Relaxed point defects in ErNiB4 (Pbam)

Each is one defect in a periodic cell, named by the atoms that it adds and removes. Nearby atoms may have rearranged, and its site needn't be the most stable one. Unless it was free, the lattice is the bulk crystal's, which may come from another functional.

One interstitial H atom (B32Er8HNi8), relaxed in r2SCAN with the lattice free:
49
Lattice="0 0 -6.7737 -5.8749 0.0002 10.1605 -0.0003 11.3977 -10.1605" pbc="T T T"
Er -0.751 9.701 -13.558
B -2.273 10.875 -11.865
Ni -0.748 6.742 -10.204
Er -0.751 9.696 -10.172
B -0.142 3.519 -8.486
B -0.671 5.158 -8.478
B -2.109 6.096 -8.507
B -1.681 7.828 -8.484
B -2.81 9.238 -8.489
B -2.271 10.876 -8.482
Ni -0.753 6.74 -6.775
Er -3.708 7.477 -6.772
Ni -3.725 10.408 -6.782
B -0.81 0.387 -5.092
B -1.264 2.115 -5.091
B -0.125 3.535 -5.098
B -0.667 5.178 -5.098
B -2.127 6.086 -5.076
B -1.671 7.819 -5.098
B -2.812 9.237 -5.091
B -4.615 9.308 -5.091
B -5.069 11.036 -5.092
Ni -2.153 1.02 -3.404
Er -2.198 4.011 -3.397
Er -3.681 7.412 -3.397
Ni -3.726 10.403 -3.404
B -0.812 0.387 -1.711
B -1.266 2.113 -1.711
B -3.069 2.185 -1.716
B -4.198 3.595 -1.711
B -3.77 5.326 -1.733
B -5.208 6.265 -1.705
B -5.737 7.904 -1.713
B -4.613 9.31 -1.711
B -5.067 11.036 -1.711
H -2.94 5.711 -0.679
Ni -2.154 1.014 -0.008
Er -2.171 3.945 0.002
Ni -5.126 4.682 -0.002
B -3.606 0.548 1.682
B -3.067 2.186 1.683
B -4.208 3.603 1.676
B -3.752 5.337 1.698
B -5.212 6.244 1.676
B -5.754 7.887 1.675
Ni -5.131 4.681 3.344
Er -5.128 1.727 3.375
B -3.608 0.547 5.066
Er -5.128 1.721 6.763
